Relaxed crystal structures

LaFeO3 (I4/mcm), relaxed in r2SCAN+U:
{"group": "I4/mcm", "cell": {"a": 5.53, "c": 7.917}, "sites": [["La", "4b", 0, 0.5, 0.25], ["Fe", "4c", 0, 0, 0], ["O", "4a", 0, 0, 0.25], ["O", "8h", 0.3078, 0.8078, 0]]}
